Relaxed structures: Y3Ge5 on In2AsP(001)

The contact is strained to fit the semiconductor's face, in one or more orientations, and the learned potential PET-MAD chose the terminations. DFT then relaxed each cell, with the semiconductor's middle held.

A periodic cell with two interfaces (As30Ge40In54P32Y32), relaxed in r2SCAN:
188
Lattice="8.4947 0 0 0 12.7437 0 -4.0922 -4.1747 44.3299" pbc="T T T"
As 2.124 0 1.5
As 6.371 0 1.5
As 2.124 4.248 1.5
As 6.371 4.248 1.5
As 2.124 8.496 1.5
As 6.371 8.496 1.5
In 2.124 2.124 3.049
In 6.371 2.124 3.049
In 2.124 6.372 3.049
In 6.371 6.372 3.049
In 2.124 10.62 3.049
In 6.371 10.62 3.049
P 0 2.124 4.501
P 4.247 2.124 4.501
P 0 6.372 4.501
P 4.247 6.372 4.501
P 0 10.62 4.501
P 4.247 10.62 4.501
In 0 0 5.954
In 4.247 0 5.954
In 0 4.248 5.954
In 4.247 4.248 5.954
In 0 8.496 5.954
In 4.247 8.496 5.954
As 2.124 0 7.501
As 6.371 0 7.501
As 2.124 4.248 7.501
As 6.371 4.248 7.501
As 2.124 8.496 7.501
As 6.371 8.496 7.501
In 2.035 2.127 9.014
In 6.454 2.126 9.014
In 2.031 6.375 9.051
In 6.459 6.375 9.051
In 2.106 10.609 9.093
In 6.383 10.609 9.093
P 4.245 2.344 10.287
P 4.245 6.196 10.357
P -0.003 2.099 10.531
P -0.002 6.416 10.619
P -0.003 10.569 10.571
P 4.244 10.605 10.589
In 4.243 0.465 11.825
In 4.242 8.058 11.935
In -0.005 -0.032 12.011
In -0.003 4.221 12.009
In 4.245 4.24 12.034
In -0.006 8.53 12.191
Y 4.24 10.68 13.327
As 2.18 -0.011 13.518
As 6.304 -0.013 13.518
As 2.118 4.114 13.517
As 6.371 4.113 13.518
As 2.239 8.532 13.736
As 6.244 8.533 13.737
Y 2.126 6.153 15.449
Y 6.352 6.154 15.448
Y 2.203 2.081 15.577
Y 6.276 2.078 15.577
Y 1.887 10.806 15.787
Y 6.59 10.806 15.789
Ge -0.011 4.097 16.362
Ge 4.24 0.006 16.544
Ge -0.007 0.146 16.482
Ge 4.238 4.168 16.533
P -0.009 9.033 16.837
Ge -0.005 6.383 17.471
Ge 4.24 6.619 17.528
Ge 4.237 10.318 17.483
Ge -0.007 2.153 17.804
Ge 4.24 2.194 18.204
Ge -0.009 10.958 18.266
Y 2.047 4.305 18.84
Y 6.433 4.303 18.838
Y 2.115 8.599 18.841
Y 6.361 8.59 18.835
Y 2.168 0.086 18.966
Y 6.312 0.088 18.971
Ge 4.242 6.289 19.986
Ge -0.01 6.511 19.98
Ge 4.235 10.741 20.062
Ge -0.01 2.062 20.225
Ge 4.242 3.743 20.855
Ge -0.017 9.071 20.881
Ge -0.019 -0.414 21.09
Ge 4.244 0.554 21.07
Ge 4.236 8.512 21.337
Ge -0.006 4.357 21.395
Y 2.087 6.448 22.127
Y 6.398 6.452 22.135
Y 2.097 -2.063 22.324
Y 6.365 -2.065 22.334
Y 2.113 2.198 22.308
Y 6.367 2.202 22.32
Ge -0.01 8.43 23.348
Ge 4.235 4.586 23.374
Ge 4.233 -0.1 23.536
Ge -0.047 0.215 23.592
Ge 4.255 7.316 23.916
Ge 0 5.719 24.117
Ge 0.007 2.896 24.259
Ge 4.221 10.133 24.298
Ge 4.256 2.248 24.491
Ge -0.013 -2.141 24.748
Y 2.131 8.482 25.548
Y -2.194 4.324 25.614
Y 2.174 4.333 25.606
Y -2.144 8.527 25.578
Y 2.072 0.179 25.661
Y -2.145 0.175 25.854
Ge 4.227 6.4 26.463
Ge -0.015 6.57 26.501
Ge -0.014 2.279 26.737
Ge 4.164 -2.078 26.816
Ge 4.133 2.131 26.949
Ge 0.056 9.356 27.347
Ge 0.28 -0.789 27.834
Ge 0.006 4.558 27.93
Ge 4.25 8.405 28.006
Ge 4.222 4.429 28.132
P -1.702 -0.026 28.695
Y -2.092 6.477 28.808
Y 2.086 6.463 28.827
Y 4.184 -0.014 29.045
Y -1.999 2.657 29.037
Y 1.957 2.616 29.093
Y -2.082 -2.662 29.154
Y 2.138 -2.765 29.355
P 1.512 -0.151 29.728
P -0.007 8.221 29.804
P 4.27 6.392 30.693
P 4.279 2.159 30.753
P 4.381 -2.11 30.933
P -0.038 2.83 30.924
In 0.333 0.614 32.084
In 4.352 4.332 32.235
In 4.395 8.396 32.299
In 4.462 0.094 32.384
In 0.125 7.628 32.359
In 0.107 4.785 32.495
As -1.783 0.06 33.712
As 2.276 0.097 33.82
As -1.935 8.537 33.785
As 2.212 8.55 33.768
As -2.073 4.327 33.893
As 2.293 4.324 33.889
In -1.942 -2.052 35.326
In 2.253 -2.07 35.345
In -1.961 2.158 35.35
In 2.282 2.2 35.398
In -1.999 6.46 35.402
In 2.303 6.469 35.389
P 0.155 -2.051 36.829
P 4.402 -2.051 36.829
P 0.155 2.197 36.829
P 4.402 2.197 36.829
P 0.155 6.445 36.829
P 4.402 6.445 36.829
In 0.155 0.073 38.282
In 4.402 0.073 38.282
In 0.155 4.321 38.282
In 4.402 4.321 38.282
In 0.155 8.569 38.282
In 4.402 8.569 38.282
As -1.969 0.073 39.829
As 2.279 0.073 39.829
As -1.969 4.321 39.829
As 2.279 4.321 39.829
As -1.969 8.569 39.829
As 2.279 8.569 39.829
In -1.969 -2.051 41.377
In 2.279 -2.051 41.377
In -1.969 2.197 41.377
In 2.279 2.197 41.377
In -1.969 6.445 41.377
In 2.279 6.445 41.377
P 0.155 -2.051 42.83
P 4.402 -2.051 42.83
P 0.155 2.197 42.83
P 4.402 2.197 42.83
P 0.155 6.445 42.83
P 4.402 6.445 42.83
In 0.155 0.073 44.283
In 4.402 0.073 44.283
In 0.155 4.321 44.283
In 4.402 4.321 44.283
In 0.155 8.569 44.283
In 4.402 8.569 44.283

A periodic cell with two interfaces (As30Ge40In54P30Y31), relaxed in r2SCAN:
185
Lattice="0 8.4958 0 -12.742 0 0 4.2432 4.2054 44.1497" pbc="T T T"
As -10.618 4.248 1.5
As -6.371 4.248 1.5
As -2.124 4.248 1.5
As -10.618 8.496 1.5
As -6.371 8.496 1.5
As -2.124 8.496 1.5
In -10.618 2.124 3.048
In -6.371 2.124 3.048
In -2.124 2.124 3.048
In -10.618 6.372 3.048
In -6.371 6.372 3.048
In -2.124 6.372 3.048
P -8.495 2.124 4.501
P -4.247 2.124 4.501
P 0 2.124 4.501
P -8.495 6.372 4.501
P -4.247 6.372 4.501
P 0 6.372 4.501
In -8.495 4.248 5.954
In -4.247 4.248 5.954
In 0 4.248 5.954
In -8.495 8.496 5.954
In -4.247 8.496 5.954
In 0 8.496 5.954
As -10.618 4.248 7.501
As -6.371 4.248 7.501
As -2.124 4.248 7.501
As -10.618 8.496 7.501
As -6.371 8.496 7.501
As -2.124 8.496 7.501
In -10.416 6.372 8.98
In -2.331 6.372 8.979
In -10.59 2.123 9.076
In -6.374 2.123 9.053
In -2.157 2.123 9.076
In -6.374 6.371 9.073
P -0.003 6.365 10.11
P -8.481 2.119 10.53
P -4.268 2.12 10.529
P -0.003 2.118 10.562
P -8.461 6.367 10.591
P -4.287 6.368 10.59
In -0.003 4.591 11.793
In -0.004 8.138 11.793
In -8.463 4.209 12.041
In -4.288 4.21 12.04
In -8.463 8.524 12.042
In -4.288 8.525 12.041
Y -0.006 2.117 13.365
As -10.688 4.217 13.53
As -2.062 4.218 13.529
As -10.69 8.508 13.53
As -2.062 8.508 13.529
As -6.375 4.227 13.643
As -6.375 8.498 13.643
Y -10.597 6.361 15.501
Y -2.162 6.361 15.499
Y -6.379 2.113 15.589
Y -6.379 6.361 15.563
Y -10.366 2.112 15.661
Y -2.393 2.113 15.658
Ge -0.008 4.205 16.245
Ge -0.008 8.515 16.246
Ge -8.421 4.261 16.357
Ge -4.336 4.261 16.354
Ge -8.422 8.459 16.358
Ge -4.336 8.46 16.355
Ge -10.615 4.243 17.798
Ge -2.142 4.243 17.796
Ge -10.616 8.476 17.798
Ge -2.141 8.477 17.796
Ge -6.379 4.25 18.08
Ge -6.379 8.467 18.081
Y -8.573 2.111 18.826
Y -4.184 2.112 18.826
Y -0.007 2.111 18.812
Y -8.593 6.359 18.801
Y -4.165 6.359 18.801
Y -0.007 6.358 18.805
Ge -1.646 4.235 20.318
Ge 1.629 4.235 20.32
Ge -1.647 8.481 20.317
Ge 1.628 8.48 20.321
Ge -8.445 4.236 20.909
Ge -4.313 4.237 20.907
Ge -8.446 8.479 20.909
Ge -4.312 8.48 20.907
Y -6.378 2.109 22.042
Y -6.378 6.358 22.034
Y -10.383 6.357 22.24
Y -2.37 6.357 22.238
Y -10.38 10.605 22.241
Y -2.374 10.605 22.239
Ge -0.003 4.234 22.963
Ge -0.003 8.48 22.962
Ge -7.982 4.236 23.457
Ge -4.769 4.236 23.455
Ge -7.984 8.479 23.456
Ge -4.768 8.479 23.454
Ge -2.153 4.233 24.351
Ge 2.144 4.232 24.354
Ge -2.152 8.481 24.351
Ge 2.144 8.481 24.355
Y -0.004 6.357 25.444
Y -0.004 10.605 25.441
Y -8.599 6.357 25.55
Y -4.151 6.356 25.549
Y -8.596 10.605 25.549
Y -4.154 10.604 25.547
Ge -6.375 4.232 26.063
Ge -6.375 8.48 26.063
Ge -1.972 4.234 26.84
Ge 1.958 4.235 26.843
Ge -1.972 8.481 26.84
Ge 1.958 8.482 26.843
Ge -8.348 4.233 27.805
Ge -4.404 4.234 27.805
Ge -8.348 8.482 27.805
Ge -4.404 8.482 27.805
Y -6.376 6.356 28.82
Y -6.376 10.604 28.82
Y -2.392 6.357 28.948
Y 2.385 6.358 28.949
Y -2.393 10.605 28.946
Y 2.385 10.606 28.947
P -0.004 6.336 30.383
P -0.004 10.584 30.381
P -8.37 6.334 30.744
P -4.379 6.337 30.743
P -8.371 10.582 30.744
P -4.379 10.584 30.742
In -0.004 4.21 31.927
In -0.004 8.459 31.927
In -8.467 4.21 32.155
In -4.281 4.212 32.154
In -8.467 8.458 32.155
In -4.281 8.46 32.154
As -2.079 4.21 33.603
As 2.071 4.209 33.603
As -2.079 8.458 33.603
As 2.071 8.457 33.603
As -6.374 4.21 33.734
As -6.374 8.458 33.734
In -6.375 6.334 35.227
In -2.114 6.333 35.162
In 2.106 6.333 35.162
In -6.375 10.582 35.228
In -2.114 10.581 35.163
In 2.106 10.581 35.162
P -8.499 6.329 36.649
P -4.252 6.329 36.649
P -0.004 6.329 36.649
P -8.499 10.577 36.649
P -4.252 10.577 36.649
P -0.004 10.577 36.649
In -8.499 4.205 38.102
In -4.252 4.205 38.102
In -0.004 4.205 38.102
In -8.499 8.453 38.102
In -4.252 8.453 38.102
In -0.004 8.453 38.102
As -6.375 4.205 39.649
As -2.128 4.205 39.649
As 2.119 4.205 39.649
As -6.375 8.453 39.649
As -2.128 8.453 39.649
As 2.119 8.453 39.649
In -6.375 6.329 41.197
In -2.128 6.329 41.197
In 2.119 6.329 41.197
In -6.375 10.577 41.197
In -2.128 10.577 41.197
In 2.119 10.577 41.197
P -8.499 6.329 42.65
P -4.252 6.329 42.65
P -0.004 6.329 42.65
P -8.499 10.577 42.65
P -4.252 10.577 42.65
P -0.004 10.577 42.65
In -8.499 4.205 44.103
In -4.252 4.205 44.103
In -0.004 4.205 44.103
In -8.499 8.453 44.103
In -4.252 8.453 44.103
In -0.004 8.453 44.103
